Relaxed structures from a DFT study of these cases:
- tetrakis(tert-butoxo)hafnium adsorbed on a full inhibitor layer of trimethoxy(propyl)silane (bound by Si(nPr)(OMe)3 + H* → SiC5H13O2* + CH4O; 2.5 per nm²) on amorphous HfO2 with 6.7 OH per nm²
- the reaction O-[C5H13O2Si]* + Hf(OtBu)4 → O-Hf(OtBu)3* + [C5H13O2Si]OtBu* (Hf(OtBu)4 = tetrakis(tert-butoxo)hafnium) at a full inhibitor layer of trimethoxy(propyl)silane (bound by Si(nPr)(OMe)3 + H* → SiC5H13O2* + CH4O; 2.5 per nm²) on amorphous HfO2 with 6.7 OH per nm²
- the reaction O-H* + Hf(OtBu)4 → O-Hf(OtBu)3* + tBuOH (Hf(OtBu)4 = tetrakis(tert-butoxo)hafnium) at a full inhibitor layer of trimethoxy(propyl)silane (bound by Si(nPr)(OMe)3 + H* → SiC5H13O2* + CH4O; 2.5 per nm²) on amorphous HfO2 with 6.7 OH per nm²
- tetrakis(tert-butoxo)hafnium adsorbed on a full inhibitor layer of trimethoxy(propyl)silane (bound by Si(nPr)(OMe)3 + H* → SiC5H13O2* + CH4O; 2.5 per nm²), less one molecule per cell, on amorphous HfO2 with 6.7 OH per nm²
- the reaction O-H* + Hf(OtBu)4 → O-Hf(OtBu)3* + tBuOH (Hf(OtBu)4 = tetrakis(tert-butoxo)hafnium) at a full inhibitor layer of trimethoxy(propyl)silane (bound by Si(nPr)(OMe)3 + H* → SiC5H13O2* + CH4O; 2.5 per nm²), less one molecule per cell, on amorphous HfO2 with 6.7 OH per nm²
- the reaction O-[C5H13O2Si]* + Hf(OtBu)4 → O-Hf(OtBu)3* + [C5H13O2Si]OtBu* (Hf(OtBu)4 = tetrakis(tert-butoxo)hafnium) at a full inhibitor layer of trimethoxy(propyl)silane (bound by Si(nPr)(OMe)3 + H* → SiC5H13O2* + CH4O; 2.5 per nm²), less one molecule per cell, on amorphous HfO2 with 6.7 OH per nm²

They can include metastable forms and reference structures, such as a clean host or a free molecule. Learned potentials proposed many of the starting structures, and made any amorphous part.

A slab (C26H74Hf29O71Si2), relaxed in r2SCAN+rVV10 with the first 49 atoms held:
202
Lattice="11.0452 0 0 -0.3012 10.8186 0 0 0 35" pbc="T T F"
H 3.936 6.808 6
O 4.147 7.473 6.655
H 0.503 1.544 7.021
H 2.618 3.776 7.005
O 1.034 0.885 7.479
O 1.971 3.436 7.627
H 6.892 8.544 7.691
O 1.544 9.102 7.87
O 9.528 8.735 8.066
Hf 3.057 7.979 8.209
H 4.377 10.627 8.22
O 2.018 6.307 8.3
O 4.565 9.685 8.311
O 6.901 8.257 8.61
Hf -0.088 9.996 8.559
O 10.165 4.413 8.75
Hf 2.333 1.742 8.914
O 4.261 1.958 8.916
Hf 1.026 4.792 8.981
H 6.879 6.044 8.958
O 9.872 0.572 9.287
O 6.962 5.309 9.578
O 7.571 2.533 9.751
Hf 8.725 8.243 9.782
O 1.72 0.124 9.932
Hf 5.617 9.168 10.042
O 1.548 3.061 10.13
Hf 8.717 4.309 10.109
O 3.958 7.954 10.117
Hf 5.618 2.347 10.356
O 9.403 6.454 10.389
O 10.53 9.066 10.431
O 5.564 0.263 10.567
Hf 8.797 1.012 10.78
O 7.66 9.826 10.836
O 0.983 5.385 10.872
O 5.046 4.194 10.951
O 6.887 7.56 10.973
O 9.74 2.813 11.216
Hf 6.206 5.764 11.69
O 1.466 8.172 11.661
Hf 0.733 10.249 11.7
Hf -0.152 6.857 11.828
Hf 0.517 3.438 11.92
O 7.726 4.499 11.956
O 4.279 2.079 12.061
O 6.846 1.814 12.203
Hf 3.387 7.977 12.179
O 5.192 9.052 12.168
O 9.959 0.163 12.266
O 0.984 1.475 12.341
O 4.177 6.117 12.329
Hf 5.161 0.308 12.645
O 10.29 5.03 12.588
O 2.808 10.175 12.554
Hf 4.013 4.003 12.748
Hf 7.386 8.692 12.746
O 9.412 8.103 12.768
O 2.085 3.846 13.166
O 6.79 6.869 13.484
O 6.681 10.454 13.494
Hf 7.47 3.131 13.628
O 5.754 4.237 13.601
O 0.459 9.911 13.723
O 0.39 6.86 13.895
Hf 10.794 1.07 13.993
O 8.861 1.734 14.248
O -0.07 3.154 14.241
O 3.018 8.111 14.238
O 4.408 0.265 14.534
Hf 10.203 5.144 14.571
Hf 10.162 8.602 14.723
Hf 2.271 10.092 14.717
O 8.281 4.667 14.829
H 5.776 4.955 14.826
O 7.973 8.789 14.828
O 3.191 5.177 14.982
Hf 7.923 0.139 15.132
O 1.573 1.221 15.089
O 6.575 1.876 15.154
Hf 1.872 3.318 15.178
O 3.882 2.837 15.384
Hf 1.916 6.797 15.354
Hf 7.387 6.769 15.446
O 9.647 10.532 15.405
O 9.448 6.858 15.572
O 0.727 5.059 15.831
O 5.839 5.404 15.75
O 0.967 8.58 15.847
Hf 4.974 1.302 16.196
O 6.233 8.003 16.609
Hf 4.205 4.704 16.741
O 3.068 10.465 16.656
O 6.27 10.638 16.668
H 6.153 9.642 16.776
H 8.026 3.44 17.237
O 2.963 6.475 17.162
H 5.602 7.554 17.186
O 2.356 3.658 17.272
O 5.17 2.975 17.505
H 0.11 10.211 17.522
H 1.69 4.273 17.602
H 9.907 5.676 17.711
H 3.238 7.201 17.745
O 7.862 6.059 17.778
H 9.458 7.313 18.218
Si 3.017 10.299 18.248
H 5.754 3.122 18.265
C 8.132 3.181 18.295
O 5.245 5.597 18.326
C 9.194 6.257 18.295
H 7.962 2.109 18.422
O 4.558 0.558 18.541
H 9.148 3.41 18.629
C 0.179 10.16 18.61
O 3.487 8.781 18.706
H 1.696 1.109 18.849
Si 6.733 5.463 18.879
H 0.22 9.091 18.853
H 9.064 10.306 18.861
H 10.224 1.029 18.969
C 1.766 0.037 19.077
O 7.175 3.876 19.105
C 9.979 10.785 19.226
H 9.248 5.949 19.343
H 0.69 3.364 19.4
H 6.007 10.762 19.446
C 5.453 0.596 19.641
H 3.148 2.728 19.711
H 1.117 5.058 19.739
H 5.802 1.621 19.771
H 5.977 8.161 19.752
H 7.711 8.241 19.906
H 3.621 7.225 20.023
C 3.227 8.243 20.003
H 3.6 4.375 20.15
C 0.813 4.108 20.19
H 2.154 8.225 20.209
H 1.56 10.79 20.168
H 9.995 10.708 20.317
C 6.808 7.87 20.404
C 3.214 3.43 20.542
C 6.876 6.342 20.514
H 4.954 0.286 20.564
H 10.894 4.253 20.686
H 3.725 8.828 20.782
H 8.915 2.487 20.955
H 6.029 5.981 21.115
H 7.774 6.044 21.067
H 0.262 7.908 21.092
C 1.852 3.626 21.2
H 3.924 3.044 21.279
H 8.103 0.974 21.378
H 7.204 2.511 21.383
H 9.704 8.523 21.507
C 8.162 2.04 21.608
O 1.415 2.374 21.71
H 6.654 9.636 21.676
C 6.658 8.546 21.762
C 10.596 8.04 21.909
H 2.274 5.599 22.001
H 5.725 8.244 22.247
H 10.319 7.051 22.286
C 1.956 4.616 22.357
H 7.477 8.266 22.431
O 0.494 10.167 22.478
H 9.375 4.21 22.719
H 2.168 8.147 22.748
H 0.984 4.729 22.847
Hf 0.625 1.219 23.03
C 0.161 8.894 23.019
C 8.551 2.245 23.065
H 2.678 4.262 23.096
O 9.824 1.662 23.269
H 7.687 4.23 23.252
C 8.65 3.734 23.385
C 1.44 8.256 23.553
H 7.524 0.485 23.774
H 9.302 9.59 23.775
H 6.556 1.965 23.865
C 7.559 1.554 23.994
H 1.243 7.269 23.977
C 10.194 9.083 24.15
H 1.878 8.89 24.328
H 8.979 3.879 24.416
H 9.894 8.125 24.581
O 1.485 1.458 24.731
H 10.628 9.692 24.948
H 7.861 1.684 25.035
H 3.326 3.092 25.635
H 1.755 3.906 25.708
C 1.673 1.783 26.093
H 3.492 0.626 26.2
C 2.375 3.135 26.169
H 10.728 2.6 26.284
H 1.732 10.543 26.641
C 2.535 0.691 26.72
H 10.846 0.884 26.694
C 0.307 1.848 26.77
H 2.569 3.419 27.205
H 2.724 0.899 27.775
H 0.405 2.107 27.827

A slab (C10H38Hf28O67Si2), relaxed in r2SCAN+rVV10 with the first 49 atoms held:
145
Lattice="11.0452 0 0 -0.3012 10.8186 0 0 0 30" pbc="T T F"
H 3.936 6.808 6
O 4.147 7.473 6.655
H 0.503 1.544 7.021
H 2.618 3.776 7.005
O 1.034 0.885 7.479
O 1.971 3.436 7.627
H 6.892 8.544 7.691
O 1.544 9.102 7.87
O 9.528 8.735 8.066
Hf 3.057 7.979 8.209
H 4.377 10.627 8.22
O 2.018 6.307 8.3
O 4.565 9.685 8.312
O 6.901 8.257 8.61
Hf -0.088 9.996 8.559
O 10.165 4.413 8.75
Hf 2.333 1.742 8.914
O 4.261 1.958 8.916
Hf 1.026 4.792 8.981
H 6.879 6.044 8.958
O 9.872 0.572 9.287
O 6.962 5.309 9.578
O 7.571 2.533 9.751
Hf 8.725 8.243 9.782
O 1.72 0.124 9.932
Hf 5.617 9.168 10.042
O 1.548 3.061 10.13
Hf 8.717 4.309 10.109
O 3.958 7.954 10.117
Hf 5.618 2.347 10.356
O 9.403 6.454 10.389
O 10.53 9.066 10.431
O 5.564 0.263 10.567
Hf 8.797 1.012 10.78
O 7.66 9.826 10.836
O 0.983 5.385 10.872
O 5.046 4.194 10.951
O 6.887 7.56 10.973
O 9.74 2.813 11.216
Hf 6.206 5.764 11.69
O 1.466 8.172 11.661
Hf 0.733 10.249 11.7
Hf -0.152 6.857 11.828
Hf 0.517 3.438 11.92
O 7.726 4.499 11.956
O 4.279 2.079 12.061
O 6.846 1.814 12.203
Hf 3.387 7.977 12.179
O 5.192 9.052 12.168
O 9.96 0.163 12.266
O 0.981 1.475 12.341
O 4.175 6.116 12.328
Hf 5.158 0.307 12.647
O 10.29 5.028 12.586
O 2.809 10.176 12.556
Hf 4.01 4.006 12.742
Hf 7.385 8.691 12.746
O 9.413 8.102 12.766
O 2.085 3.838 13.17
O 6.789 6.866 13.483
O 6.679 10.454 13.494
Hf 7.468 3.13 13.629
O 5.749 4.23 13.602
O 0.461 9.911 13.724
O 0.393 6.858 13.892
Hf 10.796 1.072 13.995
O 8.861 1.732 14.245
O -0.069 3.155 14.245
O 3.021 8.112 14.238
O 4.41 0.26 14.541
Hf 10.203 5.143 14.568
Hf 10.164 8.602 14.72
Hf 2.27 10.095 14.723
O 8.279 4.669 14.827
H 5.764 4.957 14.824
O 7.974 8.787 14.826
O 3.187 5.167 14.985
Hf 7.925 0.136 15.131
O 1.571 1.221 15.094
O 6.573 1.871 15.151
Hf 1.871 3.323 15.187
O 3.878 2.832 15.411
Hf 1.92 6.797 15.351
Hf 7.388 6.761 15.447
O 9.648 10.531 15.405
O 9.45 6.858 15.567
O 5.829 5.407 15.747
O 0.725 5.063 15.831
O 0.969 8.581 15.844
Hf 4.979 1.301 16.204
O 6.246 7.996 16.621
O 3.062 10.478 16.672
O 6.277 10.633 16.669
Hf 4.207 4.696 16.751
H 6.163 9.637 16.778
O 2.979 6.489 17.15
H 5.608 7.547 17.19
H 8.068 3.415 17.313
O 2.352 3.669 17.292
O 5.187 2.974 17.511
H 0.158 10.259 17.487
H 1.689 4.289 17.618
H 9.894 5.545 17.639
O 7.866 6.005 17.743
H 3.24 7.208 17.745
C 9.213 6.142 18.243
H 9.519 7.187 18.18
H 5.752 3.114 18.285
O 5.25 5.583 18.331
Si 3.022 10.32 18.263
C 8.13 3.149 18.373
H 7.916 2.083 18.484
O 4.576 0.561 18.554
C 0.204 10.176 18.574
H 9.143 3.337 18.741
O 3.451 8.796 18.736
H 1.697 1.147 18.847
H 0.277 9.101 18.779
H 9.084 10.24 18.758
Si 6.741 5.455 18.877
H 10.183 0.984 18.964
C 1.766 0.076 19.079
O 7.177 3.875 19.157
C 9.967 10.733 19.177
H 9.266 5.811 19.284
H 6.065 10.774 19.377
C 5.497 0.566 19.634
H 7.763 8.224 19.641
H 6.02 8.22 19.69
H 5.814 1.593 19.827
H 3.558 7.226 20.037
C 3.172 8.247 20.024
H 1.842 0.007 20.172
H 2.097 8.229 20.218
C 6.909 7.93 20.262
H 9.941 10.61 20.264
H 5.033 0.173 20.543
C 6.922 6.41 20.463
H 3.67 8.818 20.813
H 7.82 6.112 21.013
H 6.076 6.112 21.097
H 6.985 9.777 21.419
C 6.955 8.697 21.578
H 7.841 8.424 22.159
H 6.079 8.47 22.194

A slab (C10H38Hf28O67Si2), relaxed in r2SCAN+rVV10 with the first 49 atoms held:
145
Lattice="11.0452 0 0 -0.3012 10.8186 0 0 0 30" pbc="T T F"
H 3.936 6.808 6
O 4.147 7.473 6.655
H 0.503 1.544 7.021
H 2.618 3.776 7.005
O 1.034 0.885 7.479
O 1.971 3.436 7.627
H 6.892 8.544 7.691
O 1.544 9.102 7.87
O 9.528 8.735 8.066
Hf 3.057 7.979 8.209
H 4.377 10.627 8.22
O 2.018 6.307 8.3
O 4.565 9.685 8.312
O 6.901 8.257 8.61
Hf -0.088 9.996 8.559
O 10.165 4.413 8.75
Hf 2.333 1.742 8.914
O 4.261 1.958 8.916
Hf 1.026 4.792 8.981
H 6.879 6.044 8.958
O 9.872 0.572 9.287
O 6.962 5.309 9.578
O 7.571 2.533 9.751
Hf 8.725 8.243 9.782
O 1.72 0.124 9.932
Hf 5.617 9.168 10.042
O 1.548 3.061 10.13
Hf 8.717 4.309 10.109
O 3.958 7.954 10.117
Hf 5.618 2.347 10.356
O 9.403 6.454 10.389
O 10.53 9.066 10.431
O 5.564 0.263 10.567
Hf 8.797 1.012 10.78
O 7.66 9.826 10.836
O 0.983 5.385 10.872
O 5.046 4.194 10.951
O 6.887 7.56 10.973
O 9.74 2.813 11.216
Hf 6.206 5.764 11.69
O 1.466 8.172 11.661
Hf 0.733 10.249 11.7
Hf -0.152 6.857 11.828
Hf 0.517 3.438 11.92
O 7.726 4.499 11.956
O 4.279 2.079 12.061
O 6.846 1.814 12.203
Hf 3.387 7.977 12.179
O 5.192 9.052 12.168
O 9.961 0.162 12.263
O 0.983 1.476 12.338
O 4.176 6.117 12.33
Hf 5.156 0.305 12.648
O 10.291 5.032 12.587
O 2.809 10.177 12.557
Hf 4.01 4.004 12.741
Hf 7.385 8.687 12.747
O 9.413 8.103 12.768
O 2.085 3.842 13.169
O 6.787 6.864 13.485
O 6.682 10.453 13.488
Hf 7.466 3.131 13.629
O 5.747 4.23 13.601
O 0.46 9.911 13.723
O 0.393 6.862 13.896
Hf 10.794 1.074 13.988
O 8.861 1.736 14.241
O -0.069 3.157 14.243
O 3.022 8.111 14.239
O 4.414 0.249 14.546
Hf 10.207 5.145 14.569
Hf 10.162 8.601 14.723
Hf 2.265 10.093 14.726
O 8.282 4.67 14.826
H 5.756 4.958 14.824
O 7.973 8.783 14.827
O 3.188 5.166 14.99
Hf 7.926 0.137 15.123
O 1.571 1.225 15.082
O 6.577 1.872 15.157
Hf 1.873 3.322 15.186
O 3.88 2.828 15.413
Hf 7.393 6.75 15.448
Hf 1.924 6.797 15.353
O 9.647 10.533 15.397
O 9.454 6.858 15.574
O 5.824 5.404 15.747
O 0.73 5.062 15.83
O 0.974 8.585 15.848
Hf 4.982 1.293 16.205
O 6.274 7.975 16.65
O 3.024 10.51 16.677
O 6.288 10.624 16.661
Hf 4.207 4.691 16.755
H 6.179 9.631 16.787
O 2.982 6.486 17.153
H 5.644 7.518 17.221
O 2.345 3.665 17.293
H 0.517 0.289 17.393
H 8.101 3.358 17.399
O 5.167 2.958 17.526
H 1.679 4.285 17.613
H 9.86 5.326 17.588
O 7.871 5.922 17.727
H 3.229 7.202 17.758
H 9.605 6.988 18.137
C 9.232 5.968 18.203
H 9.68 9.401 18.209
H 5.718 3.091 18.312
O 5.251 5.568 18.336
H 0.275 8.764 18.251
Si 2.984 10.366 18.27
C 0.456 0.097 18.468
O 4.635 0.494 18.521
H 7.81 2.018 18.529
C 8.091 3.071 18.455
C 10.656 9.513 18.692
O 3.308 8.824 18.756
H 10.792 0.827 18.873
H 9.091 3.191 18.878
Si 6.742 5.427 18.88
C 1.832 0.339 19.109
H 2.067 1.41 19.051
O 7.143 3.842 19.2
H 9.285 5.628 19.241
H 6.482 0.074 19.309
H 7.711 8.212 19.464
C 5.528 0.503 19.623
H 5.987 8.219 19.712
H 10.528 9.296 19.758
H 5.678 1.531 19.962
C 2.958 8.262 20.021
H 3.439 7.285 20.089
H 1.876 8.139 20.104
H 1.807 0.091 20.178
C 6.934 7.941 20.187
C 6.963 6.426 20.432
H 4.832 10.731 20.453
H 3.311 8.884 20.848
H 7.888 6.151 20.95
H 6.151 6.146 21.115
H 7.163 9.815 21.28
C 7.131 8.74 21.47
H 8.07 8.464 21.957
H 6.324 8.547 22.182

A slab (C26H74Hf29O71Si2), relaxed in r2SCAN+rVV10 with the first 49 atoms held:
202
Lattice="11.0452 0 0 -0.3012 10.8186 0 0 0 35" pbc="T T F"
H 3.936 6.808 6
O 4.147 7.473 6.655
H 0.503 1.544 7.021
H 2.618 3.776 7.005
O 1.034 0.885 7.479
O 1.971 3.436 7.627
H 6.892 8.544 7.691
O 1.544 9.102 7.869
O 9.528 8.735 8.066
Hf 3.057 7.979 8.209
H 4.377 10.627 8.22
O 2.018 6.307 8.3
O 4.565 9.685 8.311
O 6.901 8.257 8.61
Hf -0.088 9.996 8.559
O 10.165 4.413 8.75
Hf 2.333 1.742 8.914
O 4.261 1.958 8.916
Hf 1.026 4.792 8.981
H 6.879 6.044 8.958
O 9.872 0.572 9.287
O 6.962 5.309 9.578
O 7.571 2.533 9.751
Hf 8.725 8.243 9.782
O 1.72 0.124 9.932
Hf 5.617 9.168 10.042
O 1.548 3.061 10.13
Hf 8.717 4.309 10.109
O 3.958 7.954 10.117
Hf 5.618 2.347 10.356
O 9.403 6.454 10.389
O 10.53 9.066 10.431
O 5.564 0.263 10.567
Hf 8.797 1.012 10.78
O 7.66 9.826 10.836
O 0.983 5.385 10.872
O 5.046 4.194 10.951
O 6.887 7.56 10.973
O 9.74 2.813 11.216
Hf 6.206 5.764 11.69
O 1.466 8.172 11.661
Hf 0.733 10.249 11.7
Hf -0.152 6.857 11.828
Hf 0.517 3.438 11.92
O 7.726 4.499 11.956
O 4.279 2.079 12.061
O 6.846 1.814 12.203
Hf 3.387 7.977 12.179
O 5.192 9.052 12.168
O 9.948 0.141 12.263
O 0.97 1.452 12.317
O 4.179 6.115 12.334
O 10.277 5.024 12.581
O 2.836 10.151 12.586
Hf 5.159 0.322 12.662
Hf 4.025 4.041 12.712
Hf 7.387 8.691 12.747
O 9.418 8.097 12.757
O 2.123 3.727 13.136
O 6.77 6.853 13.459
O 6.657 10.441 13.515
Hf 7.457 3.117 13.644
O 5.7 4.163 13.687
O 0.483 9.886 13.724
O 0.434 6.793 13.902
Hf 10.774 1.04 13.98
O -0.083 3.135 14.172
O 8.85 1.715 14.273
O 3.057 8.078 14.276
O 4.311 0.481 14.534
Hf 10.209 5.13 14.567
Hf 10.195 8.568 14.712
Hf 2.284 10.096 14.734
O 8.278 4.634 14.835
O 7.971 8.782 14.826
O 1.547 1.198 15.05
O 3.256 4.919 15
H 5.677 4.974 14.993
O 6.54 1.856 15.086
Hf 1.844 3.318 15.099
Hf 7.9 0.129 15.152
Hf 7.332 6.799 15.43
O 9.641 10.498 15.374
Hf 2.028 6.741 15.46
O 9.415 6.833 15.462
O 0.771 4.927 15.855
O 5.777 5.467 15.871
O 0.959 8.491 15.858
Hf 4.965 1.349 16.269
O 3.402 2.772 16.336
O 6.011 8.092 16.354
H 5.191 7.682 16.654
H 6.02 9.643 16.676
O 3.084 10.447 16.675
O 6.191 10.651 16.666
H 6.57 3.36 16.796
Hf 4.208 4.676 16.99
O 5.742 3.101 17.21
O 3.013 6.356 17.156
H 8.433 3.87 17.431
H 9.81 5.726 17.547
H 10.013 1.391 17.573
O 7.807 6.316 17.6
H 0.031 10.081 17.556
H 1.438 1.563 17.737
H 9.534 7.468 17.729
C 9.185 6.481 18.014
Si 2.801 10.764 18.234
H 9.141 0.029 18.299
H 4.026 8.02 18.317
C 10.011 0.686 18.411
O 4.415 0.998 18.398
H 0.656 5.022 18.431
H 0.676 7.597 18.447
C -0.04 10.714 18.445
C 1.496 0.804 18.529
H 7.905 2.552 18.503
C 8.405 3.523 18.474
O 5.345 5.595 18.729
H 9.435 3.397 18.815
H 2.972 3.122 18.865
O 3.538 3.896 18.854
H 2.694 6.366 18.858
H 6.982 8.806 18.925
H 5.072 9.346 18.892
Si 6.926 5.794 18.974
H 9.253 6.374 19.091
C 4.196 8.735 19.12
H 6.279 0.715 19.232
H 9.878 1.259 19.332
O 7.745 4.424 19.331
O 3.034 9.561 19.289
H -0.05 10.045 19.308
H 8.629 8.499 19.377
C 5.312 1.138 19.512
H 1.509 1.342 19.483
C 0.564 5.018 19.52
C 0.608 7.57 19.538
H 5.421 2.193 19.747
H 10.558 4.917 19.793
O 2.586 6.286 19.847
H 10.616 7.722 19.839
C 7.61 8.509 19.77
H 1.097 4.156 19.916
H 1.201 8.396 19.925
H 4.358 8.187 20.044
C 1.15 6.284 20.124
C 7.226 7.107 20.273
H 4.909 0.593 20.365
H 7.876 10.532 20.528
Hf 4.151 4.85 20.739
H 7.737 2.248 20.851
H 6.304 7.176 20.859
C 7.539 9.553 20.875
H 0.592 2.301 21.028
H 7.986 6.767 20.982
H 2.75 1.026 21.242
O 5.766 3.931 21.327
H 6.519 9.665 21.25
H 8.414 4.58 21.523
O 2.835 3.696 21.589
C 0.942 6.312 21.627
H 8.169 9.265 21.722
H 6.522 1.38 21.815
C 7.295 2.149 21.844
H -0.126 6.212 21.836
O 4.343 6.312 22.033
H 1.283 7.259 22.043
H 4.581 9.063 21.979
C 0.716 2.625 22.062
H 1.47 5.496 22.114
H 2.91 8.511 22.053
H 0.197 3.576 22.185
C 2.875 1.392 22.262
C 6.713 3.487 22.292
C 2.196 2.75 22.435
C 7.846 4.5 22.448
H 3.943 1.468 22.466
H 8.072 1.819 22.538
C 3.835 8.597 22.625
H 0.234 1.886 22.706
H 7.443 5.477 22.708
H 2.443 0.652 22.939
H 6.435 7.692 22.941
C 4.318 7.229 23.112
H 8.519 4.18 23.248
H 3.664 9.265 23.472
H 5.253 2.541 23.581
C 6.013 3.319 23.638
C 5.721 7.379 23.703
C 2.293 3.217 23.886
H 5.53 4.254 23.927
H 2.364 6.626 23.857
H 1.782 4.172 24.011
H 6.06 6.437 24.134
H 3.333 3.342 24.182
C 3.392 6.702 24.208
H 6.729 3.039 24.414
H 3.72 5.713 24.527
H 5.716 8.133 24.494
H 1.826 2.489 24.552
H 3.412 7.368 25.073

A slab (C22H64Hf29O70Si2), relaxed in r2SCAN+rVV10 with the first 49 atoms held:
187
Lattice="11.0452 0 0 -0.3012 10.8186 0 0 0 35" pbc="T T F"
H 3.936 6.808 6
O 4.147 7.473 6.655
H 0.503 1.544 7.021
H 2.618 3.776 7.005
O 1.034 0.885 7.479
O 1.971 3.436 7.627
H 6.892 8.544 7.691
O 1.544 9.102 7.869
O 9.528 8.735 8.066
Hf 3.057 7.979 8.209
H 4.377 10.627 8.22
O 2.018 6.307 8.3
O 4.565 9.685 8.311
O 6.901 8.257 8.61
Hf -0.088 9.996 8.559
O 10.165 4.413 8.75
Hf 2.333 1.742 8.914
O 4.261 1.958 8.916
Hf 1.026 4.792 8.981
H 6.879 6.044 8.958
O 9.872 0.572 9.287
O 6.962 5.309 9.578
O 7.571 2.533 9.751
Hf 8.725 8.243 9.782
O 1.72 0.124 9.932
Hf 5.617 9.168 10.042
O 1.548 3.061 10.13
Hf 8.717 4.309 10.109
O 3.958 7.954 10.117
Hf 5.618 2.347 10.356
O 9.403 6.454 10.389
O 10.53 9.066 10.431
O 5.564 0.263 10.567
Hf 8.797 1.012 10.78
O 7.66 9.826 10.836
O 0.983 5.385 10.872
O 5.046 4.194 10.951
O 6.887 7.56 10.973
O 9.74 2.813 11.216
Hf 6.206 5.764 11.69
O 1.466 8.172 11.661
Hf 0.733 10.249 11.7
Hf -0.152 6.857 11.828
Hf 0.517 3.438 11.92
O 7.726 4.499 11.956
O 4.279 2.079 12.061
O 6.846 1.814 12.203
Hf 3.387 7.977 12.179
O 5.192 9.052 12.168
O 9.939 0.142 12.266
O 0.962 1.449 12.317
O 4.184 6.116 12.335
O 10.29 5.023 12.594
O 2.832 10.159 12.575
Hf 5.165 0.325 12.658
Hf 4.027 4.044 12.725
O 9.412 8.09 12.767
Hf 7.384 8.68 12.761
O 2.122 3.71 13.117
O 6.784 6.844 13.486
O 6.657 10.435 13.529
Hf 7.469 3.115 13.648
O 5.72 4.157 13.679
O 0.47 9.883 13.717
O 0.415 6.814 13.9
Hf 10.766 1.036 13.978
O -0.084 3.136 14.189
O 3.072 8.091 14.249
O 8.846 1.709 14.28
O 4.314 0.502 14.518
Hf 10.242 5.141 14.583
Hf 10.192 8.562 14.719
Hf 2.283 10.104 14.703
O 8.306 4.65 14.825
O 7.979 8.765 14.839
O 3.303 4.869 14.934
O 1.547 1.188 15.039
H 5.758 4.915 14.974
O 6.546 1.86 15.129
Hf 1.854 3.303 15.077
Hf 7.899 0.123 15.164
O 9.642 10.498 15.38
Hf 2.055 6.781 15.451
Hf 7.379 6.758 15.46
O 9.455 6.832 15.552
O 0.833 4.939 15.845
O 0.989 8.511 15.84
O 5.852 5.394 15.868
Hf 4.946 1.319 16.285
O 3.399 2.755 16.315
O 6.086 8.004 16.457
O 3.113 10.419 16.624
H 5.239 7.614 16.715
H 6.045 9.613 16.703
O 6.181 10.619 16.67
Hf 4.204 4.692 16.892
H 6.539 3.304 16.95
O 3.206 6.452 16.994
O 5.677 3.051 17.295
H 1.211 1.242 17.6
H -0.078 9.745 17.599
H 9.827 1.017 17.725
H 8.404 3.629 17.678
H 9.863 5.466 17.664
O 7.88 6.138 17.747
H 9.665 7.208 17.912
C 9.272 6.228 18.169
Si 2.724 10.639 18.176
C 1.356 0.553 18.444
O 4.269 0.95 18.419
H 4.944 9.303 18.448
C 9.895 0.294 18.545
H 4.069 7.754 18.541
C -0.118 10.383 18.484
H 8.744 10.429 18.462
C 8.34 3.319 18.73
H 2.609 3.354 18.7
O 3.203 4.107 18.708
H 7.827 2.353 18.775
O 5.347 5.47 18.751
C 4.24 8.708 19.033
H 9.357 3.194 19.105
Si 6.927 5.653 19.082
H 6.95 8.64 19.065
H 9.351 6.075 19.246
O 2.978 9.39 19.165
H 1.35 1.16 19.353
H -0.01 9.722 19.351
H 9.791 0.847 19.482
O 7.661 4.258 19.535
C 4.98 1.21 19.633
H 5.398 2.213 19.574
H 8.586 8.341 19.583
H 5.789 0.483 19.747
H 0.604 3.064 19.901
C 7.55 8.349 19.932
H 4.646 8.539 20.025
C 7.161 6.943 20.414
H 4.305 1.135 20.486
Hf 3.997 4.894 20.512
H 7.731 10.381 20.701
H 0.038 4.456 20.829
H 1.382 7.907 20.803
C 0.313 3.401 20.898
H 6.219 7.004 20.974
C 7.412 9.391 21.036
H 2.253 1.376 21.076
H 7.903 6.595 21.138
H 10.476 2.835 21.207
O 3.659 6.676 21.201
H 7.344 2.359 21.252
O 2.574 3.958 21.442
H 3.271 9.385 21.426
H 6.375 9.471 21.37
O 5.486 4.167 21.49
H 1.077 6.397 21.684
C 1.461 7.414 21.775
C 1.458 3.22 21.895
H 8.017 9.12 21.906
H 5.965 1.525 22.007
C 1.854 1.749 22.019
H 8.046 4.615 22.147
C 6.765 2.249 22.17
C 2.926 7.384 22.203
H 0.996 1.131 22.294
C 3.463 8.808 22.33
H 0.849 7.957 22.5
H 4.536 8.787 22.534
C 6.194 3.603 22.586
H 2.625 1.627 22.782
H 7.417 1.854 22.953
C 7.332 4.544 22.968
H 0.702 4.771 23.217
H 6.942 5.54 23.186
H 2.971 9.31 23.167
C 1.017 3.728 23.267
H 4.376 2.827 23.449
H 2.834 5.621 23.449
C 3.115 6.668 23.537
H 0.176 3.134 23.633
C 5.232 3.43 23.757
H 4.164 6.724 23.836
H 7.851 4.172 23.855
H 1.835 3.644 23.985
H 4.864 4.399 24.097
H 2.51 7.131 24.32
H 5.728 2.932 24.593
